Relaxed structures: amorphous Ge39As23Se38

A learned potential made each cell by melting and quenching, and DFT then relaxed it at 0 K.

A cell of the glass, with its volume free (As22Ge38Se37), relaxed in r2SCAN+rVV10:
97
Lattice="13.6583 0 0 0 13.6583 0 0 0 13.6583" pbc="T T T"
As 12.229 5.145 0.081
Ge 7.321 1.807 0.219
As 2.043 6.19 0.214
Se 9.421 10.114 0.224
Ge 1.882 3.733 0.312
As 13.2 2.853 0.352
As 2.126 13.636 0.428
Ge 7.521 8.603 0.542
Se 6.185 4.366 1.014
Se 12.919 10.393 1.459
Ge 10.398 5.096 1.749
Ge 0.089 6.318 1.702
As 3.773 6.677 1.897
Se 3.104 2.888 2.188
Ge 10.663 9.728 2.203
Se 3.077 12.321 2.194
Ge 8.16 4.204 2.331
Se 11.445 13.495 2.323
Ge 0.356 8.623 2.589
As 2.86 8.851 2.703
Se 7.966 1.823 2.814
Se 10.636 7.209 2.98
Se 6.904 8.295 2.964
Ge 6.037 10.687 3.085
Ge 10.328 1.546 3.436
Ge 2.84 4.953 3.37
Se 11.275 3.717 3.701
Se 8.005 11.965 3.727
Se 0.544 5.268 3.807
Se 0.838 1.4 4.301
Ge 2.642 13.484 4.266
Se 7.536 5.204 4.382
Ge 9.707 10.453 4.534
Ge 11.35 12.479 4.61
Ge 8.594 7.581 4.734
Se 13.055 8.76 4.777
Se 4.784 0.57 4.973
Ge 3.321 8.684 5.173
Se 3.892 4.393 5.381
Se 5.135 10.268 5.51
Se 10.167 0.746 5.639
Ge 13.427 13.414 5.705
Ge 9.224 3.867 5.795
Ge 1.219 9.838 5.871
As 1.822 12.16 6.175
Ge 4.248 6.583 6.305
Se 6.544 6.961 6.685
Se 10.279 5.917 6.827
Ge 4.848 12.642 6.874
As 7.452 12.79 7.073
Se 6.775 3.407 7.246
Se 11.215 11.142 7.549
Ge 13.357 9.969 7.834
Se 12.194 3.085 7.919
Ge 7.68 9.472 7.89
Ge 13.179 0.914 7.972
Ge 7.253 1.265 8.298
Se 3.189 6.08 8.413
Se 12.698 7.739 8.542
Se 1.732 1.132 8.829
Ge 9.262 5.905 8.955
Ge 6.981 4.953 9.117
As 3.29 10.09 9.25
As 5.528 9.018 9.338
As 7.2 11.643 9.26
Ge 12.064 12.661 9.305
As 9.447 1.288 9.411
Se 5.15 1.36 9.473
Ge 5.172 6.611 9.624
Se 8.857 8.137 9.802
Se 0.304 11.187 9.771
Ge 12.566 3.871 10.167
Ge 11.198 9.35 10.264
Ge 0.259 7.518 10.639
Ge 8.789 12.91 10.579
Se 0.84 5.182 10.702
As 10.565 5.085 10.893
As 2.544 8.406 10.972
Ge 1.346 1.005 11.222
Ge 9.254 3.023 11.173
As 6.902 3.581 11.198
Ge 3.744 11.616 11.172
Se 10.919 12.2 11.425
Ge 5.2 13.561 11.35
As 12.753 1.975 11.691
As 6.192 9.001 11.856
Se 3.153 2.816 12.048
As 5.037 6.817 12.105
Se 12.315 8.188 12.205
As 1.584 11.972 12.351
Se 7.295 12.993 12.507
Ge 7.011 5.494 12.702
As 2.26 9.57 13.137
As 4.596 10.407 13.109
As 4.268 1.104 13.371
Se 9.708 2.296 13.393
Se 8.92 6.689 13.415

A cell of the glass, with its volume free (As24Ge40Se39), relaxed in r2SCAN+rVV10:
103
Lattice="13.9954 0 0 0 13.9954 0 0 0 13.9954" pbc="T T T"
Se 10.451 11.487 0.019
Se 6.921 13.917 0.19
As 5.954 5.947 0.873
Ge 4.834 11.68 0.91
Se 0.066 6.283 0.989
Ge 0.897 13.046 1.017
As 3.938 7.454 1.131
As 2.3 3.408 1.208
As 7.039 9.916 1.16
Se 10.176 1.266 1.261
Se 2.42 10.793 1.348
As 4.724 3.077 1.65
Ge 11.064 3.369 1.882
Ge 9.277 10.604 1.928
Ge 2.194 5.816 1.972
Ge 12.896 10.001 2.192
Se 12.947 12.477 2.607
Ge 4.097 13.353 2.903
Se 1.823 0.393 3.057
Se 13.074 2.997 3.082
Se 9.926 4.868 3.322
Se 8.777 12.486 3.308
Se 7.457 2.056 3.351
As 4.304 8.083 3.473
As 10.766 9.415 3.515
Ge 5.088 1.575 3.605
Ge 6.38 9.547 3.577
Ge 2.927 10.118 3.556
Ge 1.555 6.925 4.223
As 0.675 9.324 4.174
Ge 12.017 4.591 4.481
Se 13.074 6.687 4.476
Ge 0.655 12.674 4.518
Se 7.725 7.626 4.607
As 10.569 11.595 4.69
Se 3.95 11.855 4.833
Se 1.949 3.564 5.054
Se 5.566 5.079 5.371
Ge 4.284 3.027 5.457
Ge 8.071 2.434 5.596
Se 13.158 0.228 5.843
Se 10.381 1.824 5.837
Se 6.872 10.668 6.367
As 2.478 6.483 6.527
As 7.585 4.632 6.631
As 0.814 9.684 6.622
Ge 9.291 10.692 6.58
Se 11.421 3.761 6.65
Ge 6.744 8.238 6.666
Se 7.013 0.632 6.756
As 10.203 8.423 7.163
As 12.805 11.013 7.348
Ge 1.816 3.072 7.44
Ge 0.561 0.964 7.543
As 0.399 7.399 7.456
Ge 4.344 7.931 7.477
Se 4.027 2.144 7.657
Se 9.344 12.337 8.289
Se 2.069 13.267 8.336
As 8.32 7.6 8.468
Se 4.146 10.067 8.624
Ge 7.602 1.633 8.846
As 6.585 3.854 8.803
Ge 6.899 11.779 8.773
Ge 11.604 9.427 8.905
Ge 0.447 11.678 9.05
Se 4.358 6.206 9.178
Se 9.914 1.602 9.403
Se 13.287 1.754 9.525
Ge 0.65 3.895 9.714
As 1.255 7.601 9.756
Ge 2.044 9.906 9.769
Ge 7.814 9.605 9.865
Se 6.387 0.172 10.392
As 8.156 5.053 10.387
Se 11.682 6.118 10.381
Ge 12.957 8.1 10.453
Se 10.062 10.389 10.659
Ge 6.016 6.312 10.908
Se 13.133 12.409 10.92
Se 2.475 2.938 11.076
Ge 0.816 0.554 11.256
Ge 9.31 1.662 11.698
Ge 13.153 4.645 11.694
Se 6.378 8.602 11.679
As 5.711 2.917 11.85
As 8.044 13.516 12.045
Se 2.433 10.446 12.09
Ge 4.469 12.107 12.342
As 7.984 3.623 12.472
As 0.855 6.273 12.72
Ge 4.944 5.094 12.774
As 13.082 8.825 12.76
Ge 10.746 9.421 12.818
Ge 2.549 4.494 12.943
Ge 0.102 11.164 12.91
Se 3.221 0.14 13.249
Ge 11.27 1.876 13.196
Se 13.538 1.208 13.367
Se 11.273 4.272 13.638
Se 9.755 7.412 13.623
Ge 5.13 1.516 13.773
Ge 7.403 7.854 13.93

A cell of the glass, with its volume free (As22Ge38Se37), relaxed in r2SCAN+rVV10:
97
Lattice="13.7648 0 0 0 13.7648 0 0 0 13.7648" pbc="T T T"
As 2.895 12.96 0.044
Ge 0.749 0.383 0.259
As 5.248 10.88 0.276
Se 10.195 1.798 0.383
Ge 2.168 4.268 0.464
As 8.491 5.422 0.486
As 12.792 12.417 0.635
As 5.368 6.943 0.694
Ge 13.223 6.532 0.789
Ge 9.748 7.567 0.811
As 3.179 8.204 0.849
Se 6.653 0.474 1.204
Ge 10.467 4.085 1.306
As 0.6 10.642 1.362
Se 4.43 3.835 1.576
Se 0.932 2.346 1.678
Ge 8.973 11.339 1.88
Se 8.035 8.977 1.97
Ge 3.425 1.598 2.346
Se 1.081 5.715 2.262
Se 11.656 7.439 2.281
As 4.146 9.976 2.345
As 2.514 11.9 2.3
As 10.166 0.875 2.684
Ge 11.957 12.819 2.931
As 8.001 13.38 2.948
Se 10.727 10.745 3.259
Ge 9.375 3.606 3.683
Se 9.103 6.264 4.035
Se 4.84 6.051 4.204
As 0.008 0.295 4.393
Se 3.614 2.471 4.647
As 0.863 11.703 4.888
Se 2.022 8.62 5.001
Se 11.195 3.506 5.309
Ge 6.982 5.862 5.389
Se 6.012 9.506 5.375
Ge 0.88 6.373 5.53
Ge 2.072 0.993 5.643
Se 7.138 3.386 5.577
Ge 4.231 7.919 5.554
Ge 10.69 5.761 5.789
Se 10.135 0.119 5.889
Se 12.374 7.421 5.862
As 12.616 10.987 6.271
Ge 12.425 13.459 6.386
As 2.712 12.49 6.456
Ge 7.109 8.86 7.446
Se 13.603 4.127 7.458
Ge 5.438 4.17 7.485
Se 9.437 9.348 7.477
Ge 1.103 2.131 7.584
Ge 8.709 3.087 7.685
Se 7.055 13.579 7.731
Se 9.378 5.638 7.878
Ge 6.91 6.404 7.94
Se 4.131 7.312 7.872
Ge 1.756 6.949 8.045
Ge 9.454 0.169 8.254
Ge 1.326 12.688 8.485
As 13.28 0.576 8.569
Ge 13.459 10.85 8.551
Ge 9.658 11.384 8.839
Se 5.893 9.996 9.108
Se 2.721 2.889 9.292
Se 6.775 3.33 9.322
Se 1.216 9.141 9.393
As 12.016 6.487 9.648
Ge 12.998 4.178 9.833
Ge 6.424 0.352 9.941
Se 11.008 2.902 10.218
Se 11.736 10.924 10.184
Ge 4.064 1.092 10.274
Se 2.905 12.735 10.285
Se 2.128 6.144 10.406
Ge 7.753 10.728 10.417
Ge 7.164 6.532 10.775
Ge 0.174 7.432 10.792
Se 8.108 1.302 11.429
Ge 1.251 3.597 11.353
As 6.029 12.14 11.493
Ge 11.427 0.906 11.604
Ge 10.756 6.314 11.722
Ge 8.065 8.667 11.734
Se 0.164 1.175 11.815
As 8.768 4.926 11.863
Se 5.124 5.953 12.214
Se 4.013 1.954 12.497
As 10.419 8.636 12.513
As 3.61 9.635 12.628
As 1.587 11.064 12.857
Ge 7.572 13.318 12.935
Se 0.121 8.275 13.007
Ge 5.852 3.508 13.189
Se 12.208 4.823 13.183
Se 9.468 11.929 13.393
Ge 6.639 8.91 13.732

A cell of the glass, with its volume free (As24Ge40Se39), relaxed in r2SCAN+rVV10:
103
Lattice="14.0096 0 0 0 14.0096 0 0 0 14.0096" pbc="T T T"
Se 6.162 8.665 0.222
Ge 6.597 11.067 0.229
Se 6.559 0.671 0.343
Ge 10.099 0.58 0.512
Ge 13.88 1.272 0.517
Se 12.069 5.993 0.829
As 0.743 9.005 0.863
As 3.017 9.819 0.923
As 3.907 13.405 0.976
Se 1.284 3.554 1.142
Se 5.193 4.231 1.144
Se 11.562 2.322 1.537
Ge 0.313 5.79 1.529
As 2.09 11.892 1.782
Ge 8.167 1.557 1.903
Ge 12.549 11.728 1.863
Ge 8.25 5.991 2.131
Se 10.09 9.009 2.057
Se 10.207 12.71 2.24
Ge 3.171 3.935 2.537
Se 6.26 11.442 2.538
Ge 7.19 3.781 2.558
Ge 10.593 6.723 2.612
Ge 5.162 9.161 2.566
As 13.758 13.856 2.81
As 0.444 8.812 3.384
As 3.133 6.192 3.49
Ge 11.977 1.297 3.704
Se 7.195 7.44 3.78
As 3.269 1.957 3.921
As 0.675 6.414 3.893
As 3.002 11.847 4.082
Se 8.004 0.477 4.165
Ge 11.046 9.49 4.306
Se 13.168 3.194 4.61
As 2.558 9.446 4.569
Ge 10.314 13.534 4.56
Se 11.56 7.05 4.737
Ge 0.929 12.992 4.832
As 6.606 3.732 4.97
Ge 1.283 2.524 5.331
Se 9.906 3.774 5.33
Ge 3.473 5.16 5.701
As 4.496 2.944 5.839
Ge 6.839 6.168 5.781
Ge 8.178 2.119 6.068
Se 13.531 11.528 6.075
Ge 9.113 9.316 6.181
Se 7.006 10.636 6.303
Se 1.251 0.545 6.625
Ge 1.224 9.92 6.611
Se 1.502 4.464 6.808
Se 4.764 6.775 6.884
As 8.764 6.946 7.159
Se 13.828 8.204 7.35
Se 5.961 13.934 7.41
Ge 10.393 3.566 7.628
Se 11.732 1.574 7.747
Se 11.894 5.366 8.045
Ge 7.564 12.237 7.976
As 10.049 12.547 8.114
As 10.404 10.144 8.227
Se 2.849 10.58 8.335
Se 6.167 3.794 8.523
Ge 1.371 6.792 8.754
Ge 5.425 9.288 8.924
Ge 6.022 1.509 9.227
As 7.526 7.515 9.168
Ge 8.475 3.68 9.33
As 0.93 2.809 9.619
Ge 12.946 4.321 9.903
Ge 2.253 8.826 9.945
Ge 8.76 9.525 9.993
Ge 11.772 1.093 10.087
Se 6.84 11.161 10.061
Se 0.023 11.539 10.123
Se 4.012 0.813 10.215
Ge 11.684 7.793 10.159
Se 8.062 1.584 10.491
As 10.268 13.145 10.612
Se 0.073 0.84 10.705
Ge 8.464 5.806 10.679
Se 13.79 6.434 10.79
Se 3.339 5.279 10.854
Se 11.228 3.167 11.197
As 4.311 8.666 11.295
Ge 12.133 11.747 11.529
As 0.988 10.024 11.669
As 1.779 3.713 11.785
Se 10.467 6.352 11.808
Ge 3.606 2.068 12.278
Se 11.722 9.497 12.322
Se 6.951 5.702 12.464
Ge 9.239 9.41 12.506
Ge 3.305 10.549 12.571
Ge 3.866 6.621 12.907
As 4.924 12.377 12.964
Ge 5.982 2.75 13.124
Se 8.696 11.654 13.296
Se 2.281 0.332 13.418
Se 12.805 12.881 13.58
As 1.273 6.969 13.668
Ge 8.309 7.305 13.873

A cell of the glass, with its volume free (As22Ge38Se37), relaxed in r2SCAN+rVV10:
97
Lattice="13.7397 0 0 0 13.7397 0 0 0 13.7397" pbc="T T T"
Ge 3.11 5.28 0.042
Ge 5.544 2.314 0.103
Ge 12.14 11.362 0.283
As 13.589 2.36 0.468
Se 9.261 13.332 0.47
Ge 5.952 7.676 0.604
Se 5.8 12.315 0.623
Ge 12.875 7.951 0.666
Se 2.793 7.489 0.801
Ge 2.115 3.147 0.912
Se 0.515 10.485 0.971
Ge 3.58 12.56 1.514
Ge 12.066 3.94 1.611
Ge 10.975 12.68 2.036
Ge 7.398 13.493 1.977
As 9.995 2.665 2.212
Se 6.965 9.187 2.298
Se 6.272 1.853 2.369
As 9.527 6.164 2.412
Ge 11.641 7.297 3.115
As 9.79 10.78 3.085
Se 2.701 2.924 3.178
Se 5.677 5.661 3.211
Se 3.563 10.779 3.155
Ge 2.877 0.556 3.275
As 11.444 1.019 3.396
Ge 7.564 7.215 3.437
Se 0.692 13.318 3.572
As 12.433 5.003 3.89
As 9.995 4.377 4.047
Se 0.151 9.538 4.105
As 8.198 12.371 4.053
Ge 1.64 11.343 4.522
Ge 5.392 12.461 4.961
As 9.77 0.373 5.082
Ge 10.57 10.543 5.411
Se 3.711 0.475 5.497
Ge 6.278 5.221 5.475
Se 4.481 8.655 5.479
Se 7.474 3.138 5.574
As 11.422 8.194 5.552
As 1.338 6.216 5.673
As 7.446 7.365 5.903
As 11.65 12.671 6.034
Ge 0.127 8.324 6.193
Ge 11.927 4.954 6.51
Ge 4.325 10.83 6.595
As 9.751 6.652 6.699
Ge 3.347 7.027 6.8
Se 8.563 10.372 6.755
Se 6.942 13.473 6.855
As 2.02 11.596 6.957
Se 4.565 4.94 7.068
Se 10.942 2.913 7.212
Ge 5.963 1.995 7.325
Se 1.522 2.896 7.546
Ge 8.854 4.119 7.642
Ge 0.421 5.052 7.711
Ge 1.118 9.592 8.148
Se 11.298 12.736 8.377
Se 5.101 10.65 8.846
Ge 9.589 11.12 8.756
Se 8.114 2.104 8.964
Ge 9.345 7.465 9.022
As 2.965 8.056 8.955
Ge 6.284 12.665 9.009
Ge 1.266 6.445 9.648
Se 7.12 7.906 9.559
Ge 1.039 2.059 9.719
Se 10.769 9.273 9.715
Se 1.135 13.469 9.817
Se 4.856 0.582 10.031
Se 10.078 5.483 10.17
Se 12.64 2.973 10.341
Se 8.151 12.153 10.396
Ge 0.031 10.119 10.48
Ge 6.41 2.377 10.599
As 2.987 2.914 11.039
As 5.791 4.776 10.962
Se 13.47 7.661 10.994
Se 2.485 10.547 11.52
Ge 8.171 5.177 11.624
As 1.854 4.97 11.666
Ge 7.836 9.076 11.671
Se 12.095 12.616 12.026
Ge 3.315 8.201 12.068
Ge 0.463 0.136 12.217
Ge 13.38 3.984 12.363
As 7.449 1.47 12.548
Se 5.462 9.41 12.615
Se 9.007 3.263 12.858
Se 8.34 7.014 13.138
As 3.246 1.533 13.167
Se 11.742 5.438 13.408
Ge 1.833 12.017 13.371
As 5.549 4.773 13.47
Se 10.934 9.325 13.698

A cell of the glass, with its volume free (As24Ge40Se39), relaxed in r2SCAN+rVV10:
103
Lattice="14.0144 0 0 0 14.0144 0 0 0 14.0144" pbc="T T T"
Se 4.538 10.349 0.041
Ge 9.615 5.313 0.299
Ge 3.953 13.768 0.292
Se 3.734 2.237 0.484
As 9.741 11.949 0.528
Se 10.485 3.063 0.758
Ge 2.389 6.49 0.761
Se 0.947 4.62 0.878
Ge 1.158 10.605 0.998
Se 6.466 0.192 1.481
Ge 12.67 10.159 1.515
Se 0.962 13.11 1.757
Se 11.626 6.135 1.921
Ge 12.598 13.537 1.924
Ge 7.844 7.983 2.23
Se 7.955 5.478 2.347
Ge 5.136 10.68 2.441
Ge 10.559 2.117 2.947
Ge 11.777 8.35 2.939
Se 2.04 7.222 3.016
Ge 7.185 12.304 2.965
Se 5.769 8.447 3.191
Se 11.757 11.707 3.156
Se 12.817 1.417 3.317
Ge 8.904 0.275 3.594
Ge 9.969 5.622 3.651
As 9.538 9.038 3.771
Se 3.003 10.295 3.793
Se 3.887 0.156 4.095
Se 5.189 5.198 4.118
Se 1.948 3.248 4.157
Ge 2.892 5.405 4.422
As 7.08 1.762 4.616
Se 10.552 3.699 4.775
Se 13.14 7.892 4.859
Ge 2.885 12.259 5.027
As 6.056 13.566 4.983
Se 0.511 12.477 5.315
As 14.004 3.725 5.352
As 9.274 7.173 5.372
Ge 5.357 3.373 5.78
Se 10.062 13.869 5.75
Se 7.486 10.544 6.05
Ge 11.508 7.219 6.472
Ge 8.63 2.247 6.566
Se 5.343 8.071 6.727
Se 2.132 5.693 6.777
Se 11.119 10.908 6.911
Se 7.291 4.491 6.994
Ge 9.056 12.078 7.02
Se 1.536 9.11 7.138
Se 4.07 12.052 7.285
Ge 0.528 13.73 7.302
Se 2.422 1.234 7.489
Se 12.7 1.314 7.47
Ge 0.672 3.033 7.57
Ge 5.787 10.182 7.707
Ge 3.266 7.573 7.755
As 12.436 5.442 7.978
Ge 11.063 8.889 8.181
Ge 7.567 1.183 8.545
As 10.348 4.252 8.528
Ge 2.304 10.82 8.516
Ge 5.777 4.627 8.962
Se 8.913 8.165 8.976
As 7.733 12.742 8.996
Se 5.402 2.073 9.163
As 0.688 12.434 9.332
Ge 12.097 0.832 9.833
Ge 2.485 0.212 9.916
Se 12.707 9.094 9.863
As 0.318 3.765 10.001
Ge 9.403 6.006 10.025
Ge 11.666 12.344 10.003
As 3.675 7.577 10.229
As 5.64 10.551 10.221
Ge 12.871 6.69 10.253
As 10.929 2.896 10.618
As 3.242 9.97 10.621
As 0.338 1.441 10.661
Ge 8.774 1.671 10.661
As 9.377 13.189 10.783
Se 7.416 5.055 10.911
As 6.229 8.247 10.879
As 2.399 4.417 11.148
Ge 1.365 6.76 11.146
Ge 5.083 2.215 11.733
Se 10.974 6.326 11.789
Se 4.978 13.679 11.968
Ge 12.199 11.982 12.463
As 7.529 2.264 12.642
Se 0.569 11.476 12.622
As 8.252 11.918 12.564
As 13.958 1.594 13.041
Ge 7.086 13.958 13.217
Ge 1.857 3.164 13.282
Se 1.284 7.991 13.278
Ge 5.567 8.329 13.292
Ge 1.501 13.667 13.409
As 11.103 10.085 13.584
Se 7.922 8.373 13.906
As 11.291 13.814 13.874
Se 4.642 6.143 13.974
